Relaxed surfaces of RhGaV2O8 (C2/m)

Miller indices refer to the conventional cell with roughly a = 8.3 Å, b = 5.6 Å, c = 6.2 Å, beta = 90.3°. A slab's termination, or an adsorbate's site, needn't be the most stable one. Unless it was free, the lattice is the bulk crystal's, which may come from another functional.

A (11-2) slab with H2O added as an adsorbate (6 Ga, 2 H, 49 O, 6 Rh and 12 V atoms), relaxed in r2SCAN+U with the first 24 atoms held:
75
Lattice="9.9683 0 0 -1.2231 11.0738 0 0 0 23.1899" pbc="T T F"
O 1.812 2.598 5.866
O 6.801 2.601 5.865
O 3.985 1.646 7.184
O 8.97 1.646 7.185
O 2.104 9.936 7.237
O 7.089 9.936 7.236
V 2.371 2.298 7.318
V 7.357 2.299 7.318
O 1.277 7.192 7.34
O 6.261 7.192 7.34
Rh 4.876 0.037 7.79
Rh 9.861 0.036 7.791
O 1.467 1.106 8.144
O 6.45 1.107 8.141
V 1.294 8.792 8.135
V 6.278 8.792 8.135
Ga 1.991 5.77 8.155
Ga 6.976 5.771 8.155
O 2.257 3.946 8.309
O 7.241 3.947 8.31
O 4.636 9.382 8.55
O 3.718 6.338 8.612
O 8.702 6.338 8.613
O -0.348 9.381 8.55
O 7.189 8.592 9.536
O 2.115 8.589 9.579
O 4.378 0.094 9.659
O 9.365 0.136 9.657
O 0.211 2.911 9.865
O 5.183 2.893 9.861
O 1.049 5.597 9.852
O 6.086 5.631 9.855
V -0.623 6.004 10.105
V 4.375 6.082 10.131
Rh 6.841 3.846 10.342
Rh 1.882 3.861 10.359
Ga 3.758 9.372 10.365
Ga 8.733 9.484 10.357
V 4.355 1.64 10.561
V 9.339 1.674 10.57
O 7.635 2.079 10.828
O 8.511 4.78 10.814
O 2.661 2.099 10.853
O 3.526 4.842 10.853
O 4.336 7.608 10.958
O -0.375 7.622 11.088
O 5.344 10.198 11.124
H 0.596 7.748 11.215
O 0.368 10.202 11.182
O 0.021 1.398 12.082
O 5.004 1.362 12.071
O 7.859 9.385 12.101
O 2.831 9.436 12.162
O 1.471 3.802 12.385
O 6.464 3.753 12.372
Ga 6.726 1.933 12.546
O 7.297 6.593 12.483
O 2.173 6.691 12.503
V 6.211 9.989 12.538
Ga 1.74 1.985 12.561
V 1.219 10.053 12.631
Rh 3.769 7.726 12.966
Rh 8.819 7.696 12.969
O 7.455 0.517 13.343
V 6.333 5.438 13.323
O 2.451 0.59 13.404
V 1.36 5.457 13.386
O 4.723 6.056 13.355
O 5.406 8.85 13.41
O 0.381 8.915 13.498
O -0.249 6.077 13.591
O 2.013 5.203 14.813
O 6.864 5.193 14.798
O 3.185 8.017 14.752
H 2.939 7.149 15.113

A (11-2) slab with H2O added as an adsorbate (6 Ga, 2 H, 49 O, 6 Rh and 12 V atoms), relaxed in r2SCAN+U with the first 24 atoms held:
75
Lattice="9.9683 0 0 -1.2231 11.0738 0 0 0 23.1899" pbc="T T F"
O 1.812 2.598 5.866
O 6.801 2.601 5.865
O 3.985 1.646 7.184
O 8.97 1.646 7.185
O 2.104 9.936 7.237
O 7.089 9.936 7.236
V 2.371 2.298 7.318
V 7.357 2.299 7.318
O 1.277 7.192 7.34
O 6.261 7.192 7.34
Rh 4.876 0.037 7.79
Rh 9.861 0.036 7.791
O 1.467 1.106 8.144
O 6.45 1.107 8.141
V 1.294 8.792 8.135
V 6.278 8.792 8.135
Ga 1.991 5.77 8.155
Ga 6.976 5.771 8.155
O 2.257 3.946 8.309
O 7.241 3.947 8.31
O 4.636 9.382 8.55
O 3.718 6.338 8.612
O 8.702 6.338 8.613
O -0.348 9.381 8.55
O 2.158 8.59 9.547
O 7.137 8.596 9.552
O 4.375 0.115 9.669
O 9.386 0.106 9.668
O 0.232 2.886 9.876
O 5.177 2.884 9.905
O 1.081 5.623 9.854
O 6.066 5.612 9.859
V -0.619 6.05 10.123
V 4.369 6.06 10.124
Rh 6.857 3.842 10.345
Ga 3.754 9.398 10.332
Ga 8.74 9.386 10.329
Rh 1.876 3.858 10.361
V 4.331 1.647 10.612
V 9.388 1.638 10.591
O 7.678 2.081 10.837
O 3.53 4.832 10.843
O 8.519 4.8 10.818
O 2.664 2.121 10.972
O -0.65 7.59 11.027
O 4.354 7.6 11.026
O 0.372 10.15 11.106
O 5.366 10.182 11.134
O 5.036 1.347 12.1
O 0.062 1.373 12.108
O 2.896 9.367 12.121
O 7.862 9.396 12.133
O 1.424 3.837 12.33
O 6.479 3.754 12.384
Ga 6.761 1.925 12.518
O 7.247 6.601 12.541
V 1.239 9.944 12.514
V 6.222 9.988 12.546
O 2.287 6.603 12.605
Ga 1.713 1.998 12.768
Rh 3.882 7.668 12.901
Rh 8.823 7.681 12.889
O 2.536 0.433 13.285
V 1.342 5.413 13.348
O 7.473 0.505 13.351
V 6.367 5.4 13.374
O -0.253 6.056 13.481
O 4.757 6.059 13.546
O 0.408 8.829 13.454
O 5.417 8.837 13.452
O 1.483 2.414 14.682
O 1.852 4.911 14.812
O 6.95 5.1 14.82
H 1.639 3.386 14.938
H 1.999 1.819 15.239

A (11-2) slab with H2O added as an adsorbate (6 Ga, 2 H, 49 O, 6 Rh and 12 V atoms), relaxed in r2SCAN+U with the first 24 atoms held:
75
Lattice="9.9683 0 0 -1.2231 11.0738 0 0 0 23.1899" pbc="T T F"
O 1.812 2.598 5.866
O 6.801 2.601 5.865
O 3.985 1.646 7.184
O 8.97 1.646 7.185
O 2.104 9.936 7.237
O 7.089 9.936 7.236
V 2.371 2.298 7.318
V 7.357 2.299 7.318
O 1.277 7.192 7.34
O 6.261 7.192 7.34
Rh 4.876 0.037 7.79
Rh 9.861 0.036 7.791
O 1.467 1.106 8.144
O 6.45 1.107 8.141
V 1.294 8.792 8.135
V 6.278 8.792 8.135
Ga 1.991 5.77 8.155
Ga 6.976 5.771 8.155
O 2.257 3.946 8.309
O 7.241 3.947 8.31
O 4.636 9.382 8.55
O 3.718 6.338 8.612
O 8.702 6.338 8.613
O -0.348 9.381 8.55
O 2.143 8.601 9.556
O 7.138 8.604 9.551
O 4.396 0.095 9.662
O 9.381 0.104 9.662
O 0.217 2.894 9.866
O 5.198 2.887 9.864
O 1.081 5.623 9.857
O 6.075 5.62 9.856
V -0.619 6.057 10.125
V 4.373 6.071 10.125
Rh 6.861 3.847 10.34
Rh 1.88 3.858 10.347
Ga 3.754 9.365 10.343
Ga 8.739 9.39 10.338
V 4.368 1.638 10.561
V 9.355 1.646 10.561
O 2.668 2.082 10.831
O 7.651 2.07 10.82
O 3.537 4.821 10.826
O 8.523 4.802 10.816
O -0.645 7.606 11.021
O 4.345 7.605 10.996
O 0.364 10.181 11.147
O 5.345 10.175 11.148
O 0.029 1.379 12.082
O 5.015 1.362 12.077
O 7.847 9.395 12.141
O 2.858 9.403 12.153
O 6.498 3.743 12.382
O 1.521 3.763 12.408
Ga 1.762 1.93 12.528
Ga 6.747 1.918 12.523
O 2.238 6.613 12.479
O 7.249 6.605 12.498
V 1.217 9.983 12.567
V 6.2 9.97 12.56
Rh 3.81 7.681 12.919
Rh 8.814 7.677 12.879
V 1.376 5.438 13.336
V 6.354 5.41 13.33
O 2.461 0.512 13.362
O 7.449 0.498 13.354
O -0.243 6.036 13.412
O 4.732 6.005 13.379
O 0.395 8.839 13.46
O 5.394 8.824 13.466
O 6.892 5.189 14.813
O 1.978 5.357 14.834
O 3.219 7.728 14.892
H 2.799 6.832 15.041
H 4.035 7.729 15.41

A (11-2) slab with NH3 added as an adsorbate (6 Ga, 3 H, 1 N, 48 O, 6 Rh and 12 V atoms), relaxed in r2SCAN+U with the first 24 atoms held:
76
Lattice="9.9683 0 0 -1.2231 11.0738 0 0 0 23.1899" pbc="T T F"
O 1.812 2.598 5.866
O 6.801 2.601 5.865
O 3.985 1.646 7.184
O 8.97 1.646 7.185
O 2.104 9.936 7.237
O 7.089 9.936 7.236
V 2.371 2.298 7.318
V 7.357 2.299 7.318
O 1.277 7.192 7.34
O 6.261 7.192 7.34
Rh 4.876 0.037 7.79
Rh 9.861 0.036 7.791
O 1.467 1.106 8.144
O 6.45 1.107 8.141
V 1.294 8.792 8.135
V 6.278 8.792 8.135
Ga 1.991 5.77 8.155
Ga 6.976 5.771 8.155
O 2.257 3.946 8.309
O 7.241 3.947 8.31
O 4.636 9.382 8.55
O 3.718 6.338 8.612
O 8.702 6.338 8.613
O -0.348 9.381 8.55
O 2.16 8.592 9.546
O 7.135 8.598 9.553
O 4.372 0.118 9.669
O 9.382 0.105 9.664
O 0.233 2.89 9.878
O 5.169 2.886 9.907
O 1.08 5.625 9.854
O 6.066 5.616 9.858
V -0.619 6.051 10.123
V 4.37 6.066 10.124
Rh 6.854 3.844 10.341
Ga 3.758 9.405 10.329
Ga 8.741 9.387 10.327
Rh 1.878 3.859 10.365
V 9.382 1.64 10.58
V 4.319 1.651 10.612
O 7.671 2.081 10.825
O 3.532 4.835 10.842
O 8.517 4.8 10.816
O 2.655 2.122 10.975
O -0.652 7.595 11.024
O 4.369 7.613 11.019
O 0.374 10.157 11.101
O 5.372 10.196 11.139
O 5.027 1.345 12.1
O 0.045 1.368 12.101
O 2.904 9.38 12.116
O 7.865 9.406 12.135
O 1.438 3.846 12.338
O 6.479 3.755 12.379
Ga 6.748 1.922 12.501
V 1.247 9.957 12.506
V 6.23 10.001 12.549
O 2.299 6.636 12.558
O 7.262 6.599 12.552
Ga 1.679 2.006 12.796
Rh 3.891 7.682 12.891
Rh 8.835 7.688 12.89
O 2.548 0.445 13.271
V 1.371 5.447 13.336
O 7.485 0.527 13.359
V 6.371 5.398 13.371
O -0.237 6.073 13.487
O 4.766 6.067 13.531
O 0.413 8.848 13.454
O 5.429 8.852 13.457
N 1.187 2.329 14.743
O 1.9 5.027 14.8
O 6.945 5.075 14.82
H 0.181 2.271 14.874
H 1.489 3.263 15.058
H 1.62 1.608 15.31

A (11-2) slab with NH3 added as an adsorbate (6 Ga, 3 H, 1 N, 48 O, 6 Rh and 12 V atoms), relaxed in r2SCAN+U with the first 24 atoms held:
76
Lattice="9.9683 0 0 -1.2231 11.0738 0 0 0 23.1899" pbc="T T F"
O 1.812 2.598 5.866
O 6.801 2.601 5.865
O 3.985 1.646 7.184
O 8.97 1.646 7.185
O 2.104 9.936 7.237
O 7.089 9.936 7.236
V 2.371 2.298 7.318
V 7.357 2.299 7.318
O 1.277 7.192 7.34
O 6.261 7.192 7.34
Rh 4.876 0.037 7.79
Rh 9.861 0.036 7.791
O 1.467 1.106 8.144
O 6.45 1.107 8.141
V 1.294 8.792 8.135
V 6.278 8.792 8.135
Ga 1.991 5.77 8.155
Ga 6.976 5.771 8.155
O 2.257 3.946 8.309
O 7.241 3.947 8.31
O 4.636 9.382 8.55
O 3.718 6.338 8.612
O 8.702 6.338 8.613
O -0.348 9.381 8.55
O 2.142 8.602 9.557
O 7.136 8.6 9.553
O 4.401 0.092 9.665
O 9.376 0.101 9.661
O 0.216 2.889 9.865
O 5.199 2.889 9.865
O 1.081 5.623 9.859
O 6.078 5.624 9.857
V -0.619 6.059 10.126
V 4.373 6.073 10.126
Rh 1.879 3.855 10.344
Rh 6.86 3.852 10.342
Ga 3.763 9.35 10.344
Ga 8.731 9.384 10.338
V 4.372 1.636 10.56
V 9.351 1.643 10.56
O 2.67 2.079 10.826
O 7.65 2.076 10.824
O 3.532 4.828 10.836
O 8.522 4.806 10.822
O -0.642 7.604 11.029
O 4.346 7.596 10.995
O 0.358 10.177 11.141
O 5.345 10.176 11.148
O 0.029 1.365 12.078
O 5.015 1.364 12.08
O 7.852 9.395 12.144
O 2.854 9.403 12.163
O 1.499 3.753 12.386
O 6.487 3.755 12.383
Ga 1.758 1.926 12.517
Ga 6.744 1.931 12.524
O 7.253 6.612 12.523
O 2.245 6.602 12.563
V 1.215 9.986 12.556
V 6.208 9.983 12.558
Rh 8.826 7.671 12.894
Rh 3.808 7.693 12.966
O 2.467 0.511 13.355
O 7.454 0.513 13.352
V 1.357 5.396 13.363
V 6.355 5.414 13.355
O -0.254 6.041 13.477
O 4.741 6.024 13.451
O 0.422 8.844 13.488
O 5.396 8.857 13.477
O 1.923 5.162 14.847
O 6.917 5.16 14.824
N 3.235 7.768 14.913
H 2.39 8.312 15.067
H 3.042 6.799 15.187
H 3.989 8.139 15.482

A (11-2) slab with NH3 added as an adsorbate (6 Ga, 3 H, 1 N, 48 O, 6 Rh and 12 V atoms), relaxed in r2SCAN+U with the first 24 atoms held:
76
Lattice="9.9683 0 0 -1.2231 11.0738 0 0 0 23.1899" pbc="T T F"
O 1.812 2.598 5.866
O 6.801 2.601 5.865
O 3.985 1.646 7.184
O 8.97 1.646 7.185
O 2.104 9.936 7.237
O 7.089 9.936 7.236
V 2.371 2.298 7.318
V 7.357 2.299 7.318
O 1.277 7.192 7.34
O 6.261 7.192 7.34
Rh 4.876 0.037 7.79
Rh 9.861 0.036 7.791
O 1.467 1.106 8.144
O 6.45 1.107 8.141
V 1.294 8.792 8.135
V 6.278 8.792 8.135
Ga 1.991 5.77 8.155
Ga 6.976 5.771 8.155
O 2.257 3.946 8.309
O 7.241 3.947 8.31
O 4.636 9.382 8.55
O 3.718 6.338 8.612
O 8.702 6.338 8.613
O -0.348 9.381 8.55
O 2.143 8.603 9.557
O 7.136 8.599 9.553
O 4.401 0.093 9.665
O 9.376 0.101 9.661
O 0.216 2.89 9.863
O 5.199 2.89 9.863
O 1.08 5.623 9.859
O 6.078 5.624 9.857
V -0.619 6.059 10.126
V 4.373 6.073 10.126
Rh 1.879 3.856 10.344
Rh 6.86 3.852 10.342
Ga 3.763 9.351 10.343
Ga 8.731 9.384 10.338
V 4.372 1.638 10.558
V 9.351 1.644 10.559
O 2.67 2.08 10.825
O 7.65 2.077 10.824
O 3.53 4.829 10.837
O 8.522 4.808 10.822
O -0.642 7.604 11.031
O 4.348 7.596 10.994
O 0.357 10.178 11.142
O 5.345 10.176 11.148
O 0.029 1.365 12.077
O 5.015 1.366 12.078
O 7.85 9.394 12.144
O 2.853 9.406 12.159
O 1.494 3.756 12.385
O 6.487 3.758 12.383
Ga 1.757 1.93 12.515
Ga 6.743 1.934 12.524
O 7.256 6.612 12.533
O 2.245 6.601 12.558
V 1.215 9.989 12.556
V 6.206 9.983 12.559
Rh 8.83 7.673 12.897
Rh 3.805 7.696 12.963
O 2.468 0.514 13.352
O 7.451 0.514 13.352
V 1.36 5.399 13.364
V 6.351 5.415 13.359
O -0.248 6.048 13.49
O 4.739 6.029 13.453
O 0.424 8.849 13.494
O 5.395 8.856 13.479
O 1.935 5.163 14.841
O 6.904 5.152 14.829
N 3.202 7.791 14.898
H 2.284 8.22 14.988
H 3.126 6.821 15.219
H 3.878 8.295 15.463

A (11-2) slab (6 Ga, 48 O, 6 Rh and 12 V atoms), relaxed in r2SCAN+U with the first 24 atoms held:
72
Lattice="9.9683 0 0 -1.2231 11.0738 0 0 0 23.1899" pbc="T T F"
O 1.812 2.598 5.866
O 6.801 2.601 5.865
O 3.985 1.646 7.184
O 8.97 1.646 7.185
O 2.104 9.936 7.237
O 7.089 9.936 7.236
V 2.371 2.298 7.318
V 7.357 2.299 7.318
O 1.277 7.192 7.34
O 6.261 7.192 7.34
Rh 4.876 0.037 7.79
Rh 9.861 0.036 7.791
O 1.467 1.106 8.144
O 6.45 1.107 8.141
V 1.294 8.792 8.135
V 6.278 8.792 8.135
Ga 1.991 5.77 8.155
Ga 6.976 5.771 8.155
O 2.257 3.946 8.309
O 7.241 3.947 8.31
O 4.636 9.382 8.55
O 3.718 6.338 8.612
O 8.702 6.338 8.613
O -0.348 9.381 8.55
O 2.154 8.599 9.55
O 7.137 8.599 9.55
O 4.392 0.103 9.66
O 9.376 0.102 9.661
O 0.212 2.893 9.863
O 5.196 2.894 9.862
O 1.082 5.622 9.858
O 6.066 5.623 9.858
V -0.618 6.058 10.127
V 4.366 6.058 10.126
Rh 1.874 3.851 10.343
Rh 6.858 3.851 10.343
Ga 3.754 9.39 10.342
Ga 8.738 9.388 10.343
V 4.365 1.645 10.56
V 9.35 1.645 10.56
O 2.664 2.079 10.826
O 7.648 2.079 10.826
O 3.535 4.809 10.823
O 8.52 4.809 10.823
O -0.644 7.602 11.026
O 4.34 7.603 11.024
O 0.371 10.178 11.135
O 5.356 10.178 11.135
O 0.028 1.366 12.075
O 5.013 1.367 12.075
O 2.874 9.398 12.136
O 7.857 9.397 12.136
O 1.492 3.757 12.378
O 6.477 3.757 12.378
Ga 1.756 1.932 12.531
Ga 6.74 1.932 12.53
O 2.281 6.601 12.534
O 7.267 6.599 12.538
V 1.232 9.986 12.55
V 6.215 9.985 12.551
Rh 3.854 7.669 12.893
Rh 8.84 7.67 12.895
O 2.474 0.512 13.344
O 7.457 0.511 13.345
V 1.381 5.409 13.365
V 6.363 5.408 13.365
O -0.234 6.059 13.497
O 4.748 6.058 13.491
O 0.422 8.843 13.451
O 5.404 8.842 13.45
O 1.945 5.119 14.818
O 6.92 5.116 14.82
